Relaxed structures: P4/mmm TaRu(110) on P6/mmm TiB2(0001)

4 cells of TaRu(110) on 7 of TiB2(0001), with [1-1-1] along [1-100]; the film is strained by −0.2% and −4.3% in the plane and +3.2% along its normal. The learned potential PET-MAD placed the film on the substrate, for up to three pairs of terminations. DFT then relaxed up to 6 Å on each side of the interface, with the rest of the substrate held and the rest of the film rigid, and the same atoms of each slab alone.

The interface (56 B, 24 Ru, 24 Ta and 28 Ti atoms), relaxed in r2SCAN+rVV10:
132
Lattice="0 5.2419 0 -10.5925 -2.621 0 0 0 38.4" pbc="T T F"
B -9.082 -1.75 6.84
B -7.567 -0.876 6.84
B -4.541 -0.876 6.84
B -7.569 0.871 6.84
B -4.543 0.871 6.84
B -1.516 0.871 6.84
B -9.081 1.745 6.84
B -6.054 1.745 6.84
B -3.028 1.745 6.84
B -0.001 1.745 6.84
B -6.056 3.492 6.84
B -3.029 3.492 6.84
B -0.003 3.492 6.84
B -1.514 4.366 6.84
Ti -9.081 -0.002 8.336
Ti -6.054 -0.002 8.336
Ti -3.028 -0.002 8.336
Ti -7.568 2.619 8.336
Ti -4.541 2.619 8.336
Ti -1.515 2.619 8.336
Ti -0.002 5.24 8.336
B -9.08 -1.748 9.973
B -7.566 -0.875 9.974
B -4.54 -0.875 9.974
B -7.566 0.873 9.973
B -4.54 0.873 9.973
B -1.514 0.873 9.973
B -9.079 1.746 9.974
B -6.053 1.746 9.974
B -3.027 1.746 9.974
B 0 1.746 9.974
B -6.053 3.494 9.973
B -3.027 3.494 9.973
B 0 3.494 9.973
B -1.513 4.367 9.974
Ti -9.079 0 11.574
Ti -6.053 0 11.574
Ti -3.026 0 11.574
Ti 0 0 11.574
Ti -7.566 2.621 11.574
Ti -4.54 2.621 11.574
Ti -1.513 2.621 11.574
B -9.079 -1.747 13.184
B -7.566 -0.874 13.184
B -4.54 -0.874 13.184
B -7.566 0.874 13.184
B -4.54 0.874 13.184
B -1.513 0.874 13.184
B -9.079 1.747 13.184
B -6.053 1.747 13.184
B -3.026 1.747 13.184
B 0 1.747 13.184
B -6.053 3.495 13.184
B -3.026 3.495 13.184
B 0 3.495 13.184
B -1.513 4.368 13.184
Ti -9.077 0.007 14.788
Ti -6.052 0.001 14.78
Ti -3.024 -0.005 14.789
Ti 0 0.003 14.789
Ti -7.563 2.626 14.784
Ti -4.542 2.618 14.784
Ti -1.511 2.619 14.792
B -9.078 -1.73 16.416
B -10.588 -0.865 16.419
B -7.556 -0.861 16.397
B -4.542 -0.884 16.395
B -10.589 0.881 16.424
B -7.556 0.89 16.395
B -4.544 0.866 16.401
B -1.511 0.866 16.415
B -3.022 1.732 16.419
B -9.079 1.77 16.406
B -6.053 1.752 16.402
B -6.05 3.497 16.406
B -3.024 3.474 16.416
B -1.511 4.359 16.424
Ti -3.071 -0.057 17.947
Ti -9.008 0.067 17.933
Ti -6.047 0.004 17.999
Ti -0.005 0.023 18.018
Ti -4.552 2.571 17.971
Ti -1.496 2.59 18.03
Ti -7.569 2.676 17.98
Ru -7.465 -1.233 20.337
Ta -1.917 0.473 20.338
Ta -7.097 1.355 20.343
Ru -4.372 1.375 20.328
Ta -9.97 -0.502 20.354
Ta -4.782 4.044 20.36
Ru -9.941 2.141 20.452
Ru -1.929 3.108 20.486
Ta -6.02 0.21 22.548
Ru -8.772 0.36 22.638
Ta -3.299 2.165 22.593
Ru -5.774 2.823 22.614
Ta -8.432 2.963 22.584
Ta -0.638 3.94 22.597
Ru -3.235 -0.454 22.654
Ru -0.668 1.297 22.666
Ta -9.929 -0.383 24.849
Ta -7.141 1.41 24.765
Ta -4.763 3.926 24.806
Ru -7.45 -1.186 24.851
Ta -1.955 0.403 24.858
Ru -4.423 1.277 24.854
Ru -9.941 2.224 24.85
Ru -1.946 3.05 24.855
Ta -8.59 -1.926 27.062
Ru -3.299 -0.616 27.088
Ta -5.942 0.04 27.062
Ru -8.596 0.695 27.088
Ru -0.651 1.35 27.088
Ta -3.294 2.006 27.062
Ru -5.947 2.66 27.088
Ta -0.646 3.972 27.062
Ru -7.27 -0.944 29.257
Ta -9.917 -0.286 29.349
Ta -1.972 0.369 29.349
Ru -4.622 1.022 29.257
Ta -7.269 1.68 29.349
Ru -9.918 2.332 29.257
Ru -1.974 2.988 29.257
Ta -4.62 3.645 29.349
Ru -3.301 -0.614 31.372
Ru -8.598 0.697 31.372
Ru -0.653 1.352 31.372
Ru -5.95 2.662 31.372
Ta -8.588 -1.922 31.618
Ta -5.94 0.044 31.618
Ta -3.292 2.01 31.618
Ta -0.644 3.975 31.618

The strained slab of P4/mmm TaRu(110) alone (24 Ru and 24 Ta atoms), relaxed in r2SCAN+rVV10:
48
Lattice="0 5.2419 0 -10.5925 -2.621 0 0 0 25.6" pbc="T T F"
Ta -2.042 0.566 7.091
Ta -7.253 1.698 7.144
Ta -9.966 -0.108 7.179
Ta -4.503 3.519 7.197
Ru -7.301 -0.923 7.417
Ru -4.739 0.907 7.446
Ru -9.877 2.503 7.443
Ru -1.877 3.197 7.448
Ta -8.579 -1.833 9.422
Ta -5.981 -0.051 9.443
Ta -3.16 1.758 9.446
Ru -3.521 -0.847 9.516
Ru -8.55 0.828 9.51
Ru -0.412 1.75 9.508
Ru -6 2.568 9.507
Ta -0.81 4.412 9.467
Ru -7.265 -0.966 11.738
Ta -9.877 -0.156 11.716
Ta -2.047 0.606 11.713
Ru -4.793 0.813 11.716
Ta -7.269 1.683 11.727
Ru -9.857 2.48 11.734
Ru -1.78 3.226 11.728
Ta -4.484 3.417 11.691
Ta -8.561 -1.9 13.943
Ta -5.913 0.065 13.943
Ta -3.265 2.031 13.943
Ta -0.617 3.997 13.943
Ru -3.271 -0.591 13.969
Ru -8.567 0.72 13.969
Ru -0.623 1.375 13.969
Ru -5.919 2.686 13.969
Ru -7.241 -0.919 16.137
Ru -4.593 1.047 16.137
Ru -9.889 2.358 16.137
Ru -1.945 3.013 16.137
Ta -9.888 -0.261 16.229
Ta -1.944 0.395 16.229
Ta -7.24 1.705 16.229
Ta -4.592 3.671 16.229
Ru -3.273 -0.589 18.252
Ru -8.569 0.722 18.252
Ru -0.625 1.377 18.252
Ru -5.921 2.688 18.252
Ta -8.559 -1.897 18.499
Ta -5.911 0.069 18.499
Ta -3.263 2.035 18.499
Ta -0.615 4.001 18.499

The interface (56 B, 24 Ru, 24 Ta and 28 Ti atoms), relaxed in r2SCAN+rVV10:
132
Lattice="0 5.2419 0 -10.5925 -2.621 0 0 0 38.4" pbc="T T F"
Ti -9.082 0 6.943
Ti -6.055 0 6.943
Ti -3.029 0 6.943
Ti -0.003 0 6.943
Ti -7.569 2.621 6.943
Ti -4.542 2.621 6.943
Ti -1.516 2.621 6.943
B -9.082 -1.748 8.515
B -7.568 -0.875 8.515
B -4.542 -0.875 8.515
B -7.568 0.873 8.515
B -4.542 0.873 8.515
B -1.515 0.873 8.515
B -9.082 1.746 8.515
B -6.055 1.746 8.515
B -3.029 1.746 8.515
B -0.002 1.746 8.515
B -6.055 3.494 8.515
B -3.029 3.494 8.515
B -0.002 3.494 8.515
B -1.516 4.367 8.515
Ti -9.08 0 10.144
Ti -6.054 0 10.144
Ti -3.027 0 10.144
Ti -0.001 0 10.144
Ti -7.567 2.621 10.144
Ti -4.54 2.621 10.144
Ti -1.514 2.621 10.144
B -9.079 -1.747 11.738
B -7.566 -0.874 11.738
B -4.54 -0.874 11.738
B -7.566 0.874 11.738
B -4.54 0.874 11.738
B -1.513 0.874 11.738
B -9.079 1.747 11.738
B -6.053 1.747 11.738
B -3.026 1.747 11.738
B 0 1.747 11.738
B -6.053 3.495 11.738
B -3.026 3.495 11.738
B 0 3.495 11.738
B -1.513 4.368 11.738
Ti -9.079 0 13.347
Ti -6.053 0 13.347
Ti -3.026 0 13.347
Ti 0 0 13.347
Ti -7.566 2.621 13.347
Ti -4.54 2.621 13.347
Ti -1.513 2.621 13.347
B -9.084 -1.745 14.95
B -7.563 -0.876 14.948
B -7.568 0.874 14.944
B -9.079 1.748 14.929
B -6.049 1.748 14.948
B -0.005 1.749 14.939
B -6.05 3.495 14.938
B -4.536 -0.872 14.954
B -4.534 0.872 14.954
B -1.516 0.874 14.956
B -3.023 1.747 14.955
B -3.025 3.497 14.956
B 0 3.496 14.955
B -1.516 4.369 14.957
Ti -9.082 -0.001 16.537
Ti -6.062 0.022 16.543
Ti -7.572 2.616 16.535
Ti -4.522 2.611 16.538
Ti -0.007 5.235 16.535
Ti -3.02 0.002 16.623
Ti -1.514 2.629 16.551
B -6.034 3.491 17.934
B -10.572 -0.876 18.012
B -9.072 1.745 18.01
B -4.572 -0.874 18.099
B -7.524 -0.912 18.179
B -7.596 0.836 18.192
B -4.574 0.881 18.207
B -1.464 0.879 18.179
B -6.083 1.775 18.249
B -3.008 1.758 18.236
B -3.05 3.498 18.215
B -1.492 4.356 18.227
B -9.07 -1.758 18.284
B -10.565 0.867 18.277
Ta -3.046 0.043 19.849
Ta -5.686 3.508 20.101
Ta -0.242 1.813 20.175
Ta -8.55 1.86 20.175
Ru -8.106 -0.777 20.325
Ru -5.622 0.941 20.367
Ru -3.087 2.66 20.412
Ru -0.625 4.389 20.385
Ru -1.906 0.819 22.447
Ta -4.365 1.72 22.405
Ta -1.623 3.414 22.445
Ta -9.737 -1.991 22.489
Ru -4.384 -0.9 22.481
Ta -6.994 -0.028 22.466
Ru -9.488 0.632 22.503
Ru -6.955 2.59 22.485
Ta -0.297 1.877 24.649
Ru -8.143 -0.942 24.709
Ta -3.055 0.047 24.673
Ru -5.66 0.856 24.714
Ta -8.456 1.702 24.672
Ru -3.072 2.654 24.71
Ta -5.66 3.45 24.688
Ru -0.572 4.513 24.714
Ta -9.661 -2.157 26.913
Ru -4.371 -0.847 26.939
Ta -7.013 -0.191 26.913
Ru -9.667 0.464 26.939
Ru -1.723 1.119 26.939
Ta -4.365 1.775 26.913
Ru -7.019 2.429 26.939
Ta -1.717 3.74 26.913
Ru -8.341 -1.175 29.107
Ru -5.693 0.791 29.107
Ru -3.045 2.757 29.107
Ru -0.397 4.722 29.107
Ta -3.044 0.138 29.199
Ta -8.34 1.449 29.199
Ta -0.396 2.104 29.199
Ta -5.692 3.414 29.199
Ru -4.373 -0.845 31.222
Ru -9.669 0.466 31.222
Ru -1.725 1.121 31.222
Ru -7.021 2.431 31.222
Ta -9.66 -2.153 31.468
Ta -7.011 -0.187 31.468
Ta -4.363 1.779 31.468
Ta -1.715 3.744 31.468
